Relaxed surfaces of RuCd2Cl6 (C2/m)

Miller indices refer to the conventional cell with roughly a = 19.4 Å, b = 3.8 Å, c = 6.1 Å, beta = 110.7°. A slab's termination, or an adsorbate's site, needn't be the most stable one. Unless it was free, the lattice is the bulk crystal's, which may come from another functional.

A (001) slab (6 Cd, 18 Cl and 3 Ru atoms), relaxed in r2SCAN+rVV10:
27
Lattice="3.6904 0 0 1.8452 9.8283 0 0 0 28.8273" pbc="T T F"
Cl 1.845 5.409 7.169
Cl 3.69 1.972 7.343
Cl 3.69 8.915 7.4
Cd 3.69 6.571 8.633
Cd 1.845 3.239 8.709
Ru 1.845 9.816 8.689
Cl 1.845 0.896 9.973
Cl 1.845 7.821 10.017
Cl 3.69 4.411 10.156
Cl 1.845 3.135 12.923
Cl 3.69 6.669 13.121
Cl 1.845 9.563 13.089
Cd 3.69 4.32 14.36
Ru 1.845 7.566 14.414
Cd 1.845 0.983 14.467
Cl 1.845 5.569 15.738
Cl 3.69 8.463 15.706
Cl 3.69 2.168 15.905
Cl 1.845 0.892 18.671
Cl 1.845 7.311 18.81
Cl 3.69 4.407 18.854
Cd 3.69 2.064 20.118
Ru 1.845 5.315 20.138
Cd 3.69 8.561 20.194
Cl 3.69 6.216 21.427
Cl 1.845 3.331 21.484
Cl 1.845 9.723 21.658

A (10-1) slab (8 Cd, 24 Cl and 4 Ru atoms), relaxed in r2SCAN+rVV10:
36
Lattice="3.6904 0 0 0 18.308 0 0 0 27.3741" pbc="T T F"
Cl 0 1.242 7.48
Cl 1.845 16.752 8.253
Cd 1.845 2.824 8.592
Cl 0 4.49 8.875
Cl 0 13.287 8.986
Ru 0 17.954 9.268
Cd 1.845 14.815 10.065
Cl 1.845 10.046 10.183
Cl 1.845 0.834 10.29
Cd 0 11.67 11.094
Cl 0 16.377 11.07
Cl 0 7.329 11.153
Cl 1.845 3.892 12.113
Ru 1.845 8.588 12.089
Cl 1.845 13.201 12.152
Cl 0 9.852 13.027
Cd 0 5.497 13.062
Cl 0 0.752 13.402
Cl 1.845 7.116 13.972
Cd 1.845 2.371 14.312
Cl 1.845 16.325 14.347
Cl 0 12.976 15.222
Cl 0 3.976 15.262
Ru 0 17.588 15.285
Cl 1.845 0.539 16.221
Cl 1.845 9.799 16.304
Cd 1.845 14.507 16.28
Cl 0 7.034 17.084
Cl 0 16.131 17.191
Cd 0 11.362 17.309
Ru 1.845 8.223 18.106
Cl 1.845 12.889 18.388
Cl 1.845 3.378 18.499
Cd 0 5.045 18.782
Cl 0 9.425 19.121
Cl 1.845 6.627 19.894

A (201) slab (6 Cd, 18 Cl and 3 Ru atoms), relaxed in r2SCAN+rVV10:
27
Lattice="3.6904 0 0 1.8452 13.3723 0 0 0 29.3038" pbc="T T F"
Cl 1.845 9.302 7.834
Cl 3.69 13.017 8.944
Cd 3.69 10.382 9.126
Cl 3.69 2.329 10.039
Ru 1.845 13.341 10.49
Cl 1.845 10.991 10.934
Cl 1.845 5.575 11.327
Cd 1.845 2.943 11.794
Cl 1.845 0.293 12.026
Cl 3.69 8.651 13.095
Cd 3.69 5.982 13.155
Cl 3.69 3.383 13.609
Cl 1.845 11.265 14.371
Ru 1.845 8.886 14.652
Cl 1.845 6.508 14.933
Cl 1.845 1.018 15.695
Cd 3.69 11.791 16.149
Cl 3.69 9.122 16.209
Cl 3.69 4.107 17.278
Cd 3.69 1.457 17.51
Cl 1.845 12.198 17.977
Cl 1.845 6.782 18.369
Ru 1.845 4.432 18.814
Cl 1.845 2.072 19.265
Cd 3.69 7.391 20.178
Cl 3.69 4.756 20.36
Cl 1.845 8.471 21.47

A (20-1) slab (6 Cd, 18 Cl and 3 Ru atoms), relaxed in r2SCAN+rVV10:
27
Lattice="3.6904 0 0 1.8452 9.48 0 0 0 30.7796" pbc="T T F"
Cl 3.69 4.337 7.389
Cl 3.69 7.865 7.687
Cd 1.845 6.191 7.949
Cl 1.845 1.908 8.996
Ru 3.69 3.369 9.581
Cl 1.845 4.817 10.178
Cl 1.845 8.294 10.9
Cd 1.845 0.631 11.315
Cl 3.69 2.428 11.782
Cl 3.69 5.709 13.136
Cd 1.845 7.535 13.472
Cl 3.69 9.339 13.873
Cl 1.845 3.415 14.9
Ru 3.69 4.909 15.39
Cl 1.845 6.403 15.879
Cl 3.69 0.479 16.907
Cd 1.845 2.283 17.308
Cl 3.69 4.108 17.643
Cl 3.69 7.389 18.998
Cd 1.845 9.186 19.464
Cl 1.845 1.523 19.879
Cl 1.845 5 20.601
Ru 3.69 6.449 21.199
Cl 1.845 7.909 21.784
Cd 1.845 3.626 22.831
Cl 3.69 1.953 23.092
Cl 3.69 5.481 23.391
